Relaxed crystal structures

Ca2Tc3O8 (C2/m), relaxed in HSE06:
{"group": "C2/m", "cell": {"a": 11.229, "b": 6.157, "c": 5.177, "beta": 109.97}, "sites": [["Ca", "4i", 0.7234, 0, 0.6584], ["Tc", "2c", 0, 0, 0.5], ["Tc", "4g", 0, 0.2608, 0], ["O", "8j", 0.1073, 0.2221, 0.3965], ["O", "4i", 0.0979, 0, 0.9099], ["O", "4i", 0.6034, 0, 0.9408]]}

Sr2Tc3O8 (Cmmm), relaxed in HSE06:
{"group": "Cmmm", "cell": {"a": 19.923, "b": 4.008, "c": 3.9}, "sites": [["Sr", "4h", 0.3991, 0, 0.5], ["Tc", "2a", 0, 0, 0], ["Tc", "4g", 0.1968, 0, 0], ["O", "2b", 0.5, 0, 0], ["O", "2d", 0, 0, 0.5], ["O", "4g", 0.099, 0, 0], ["O", "4h", 0.1904, 0, 0.5], ["O", "4g", 0.3004, 0, 0]]}

Ba2Tc3O8 (Cmmm), relaxed in HSE06:
{"group": "Cmmm", "cell": {"a": 20.347, "b": 4.068, "c": 3.933}, "sites": [["Ba", "4h", 0.3995, 0, 0.5], ["Tc", "2a", 0, 0, 0], ["Tc", "4g", 0.1965, 0, 0], ["O", "2b", 0.5, 0, 0], ["O", "2d", 0, 0, 0.5], ["O", "4g", 0.0987, 0, 0], ["O", "4h", 0.192, 0, 0.5], ["O", "4g", 0.2973, 0, 0]]}

Pb3Os2O8 (P2/m), relaxed in HSE06:
{"group": "P2/m", "cell": {"a": 5.466, "b": 9.154, "c": 8.77, "beta": 100.41}, "sites": [["Pb", "2m", 0.1929, 0, 0.3482], ["Pb", "4o", 0.7074, 0.3058, 0.3626], ["Os", "2i", 0, 0.3337, 0], ["Os", "2j", 0.5, 0.168, 0], ["O", "2k", 0, 0.1713, 0.5], ["O", "2l", 0.5, 0.16, 0.5], ["O", "2m", 0.4174, 0, 0.1161], ["O", "2n", 0.9173, 0.5, 0.1172], ["O", "4o", 0.8324, 0.1967, 0.1296], ["O", "4o", 0.3362, 0.3041, 0.1206]]}

Ba2Fe3O6(O2) (I222), relaxed in HSE06:
{"group": "I222", "cell": {"a": 9.867, "b": 9.97, "c": 9.904}, "sites": [["Ba", "8k", 0.1972, 0.1999, 0.1987], ["Fe", "4f", 0.2499, 0, 0.5], ["Fe", "4h", 0.5, 0.2497, 0], ["Fe", "4j", 0, 0.5, 0.2505], ["O", "8k", 0.156, 0.1558, 0.4609], ["O", "8k", 0.4611, 0.157, 0.1573], ["O", "8k", 0.1589, 0.4614, 0.1589], ["O", "8k", 0.0652, 0.1076, -0.0121]]}

Ba2Fe3O6(O2) (I-42m), relaxed in HSE06:
{"group": "I-42m", "cell": {"a": 9.76, "c": 10.165}, "sites": [["Ba", "8i", 0.1901, 0.1901, 0.2966], ["Fe", "4d", 0, 0.5, 0.25], ["Fe", "8f", 0.2528, 0, 0], ["O", "8i", 0.0477, 0.0477, 0.6497], ["O", "8i", 0.1594, 0.1594, 0.0421], ["O", "16j", 0.0427, 0.3447, 0.8456]]}

Ba2Co3O6(O2) (I-42m), relaxed in HSE06:
{"group": "I-42m", "cell": {"a": 9.631, "c": 9.94}, "sites": [["Ba", "8i", 0.193, 0.193, 0.2979], ["Co", "4d", 0, 0.5, 0.25], ["Co", "8f", 0.2532, 0, 0], ["O", "8i", 0.0483, 0.0483, 0.6486], ["O", "8i", 0.1735, 0.1735, 0.0281], ["O", "16j", 0.0276, 0.3341, 0.8355]]}

Ra2Fe3O6(O2) (I-42m), relaxed in HSE06:
{"group": "I-42m", "cell": {"a": 9.9, "c": 10.221}, "sites": [["Ra", "8i", 0.1942, 0.1942, 0.296], ["Fe", "4d", 0, 0.5, 0.25], ["Fe", "8f", 0.252, 0, 0], ["O", "8i", 0.047, 0.047, 0.6512], ["O", "8i", 0.1604, 0.1604, 0.0308], ["O", "16j", 0.0304, 0.3438, 0.8446]]}

CsFeO2 (Fd-3m), relaxed in HSE06:
{"group": "Fd-3m", "origin": 2, "cell": {"a": 8.528}, "sites": [["Cs", "8b", 0.375, 0.375, 0.375], ["Fe", "8a", 0.125, 0.125, 0.125], ["O", "16c", 0, 0, 0]]}

Pb2Tc3O8 (P2/m), relaxed in HSE06:
{"group": "P2/m", "cell": {"a": 4.016, "b": 3.923, "c": 10.319, "beta": 100.73}, "sites": [["Pb", "2m", 0.4547, 0, 0.8001], ["Tc", "1b", 0, 0.5, 0], ["Tc", "2n", 0.1805, 0.5, 0.3914], ["O", "1a", 0, 0, 0], ["O", "1e", 0.5, 0.5, 0], ["O", "2m", 0.1817, 0, 0.3788], ["O", "2n", 0.1233, 0.5, 0.1969], ["O", "2n", 0.3096, 0.5, 0.5943]]}

Ba2Fe3O6(O2) (C2), relaxed in r2SCAN+U:
{"group": "C2", "cell": {"a": 14.061, "b": 9.779, "c": 9.805, "beta": 133.85}, "sites": [["Ba", "4c", 0.2008, 0, 0.5122], ["Ba", "4c", 0.2015, 0.6207, 0.8937], ["Fe", "2a", 0, 0.0629, 0], ["Fe", "2a", 0, 0.5669, 0], ["Fe", "4c", 0.0022, 0.3134, 0.2547], ["Fe", "4c", 0.2498, 0.814, 0.2526], ["O", "4c", 0.0404, 0.4749, 0.2008], ["O", "4c", 0.0431, 0.1543, 0.8826], ["O", "4c", 0.1462, 0.8676, 0.7064], ["O", "4c", 0.1487, 0.3562, 0.7975], ["O", "4c", 0.1498, 0.7708, 0.614], ["O", "4c", 0.1553, 0.6585, 0.1126], ["O", "4c", 0.1554, 0.9714, 0.1972], ["O", "4c", 0.1652, 0.2697, 0.4985]]}

Ba2Tc3O8 (Cmmm), relaxed in PBE0:
{"group": "Cmmm", "cell": {"a": 20.361, "b": 4.069, "c": 3.935}, "sites": [["Ba", "4h", 0.3996, 0, 0.5], ["Tc", "2a", 0, 0, 0], ["Tc", "4g", 0.1963, 0, 0], ["O", "2b", 0.5, 0, 0], ["O", "2d", 0, 0, 0.5], ["O", "4g", 0.0986, 0, 0], ["O", "4h", 0.1919, 0, 0.5], ["O", "4g", 0.2972, 0, 0]]}
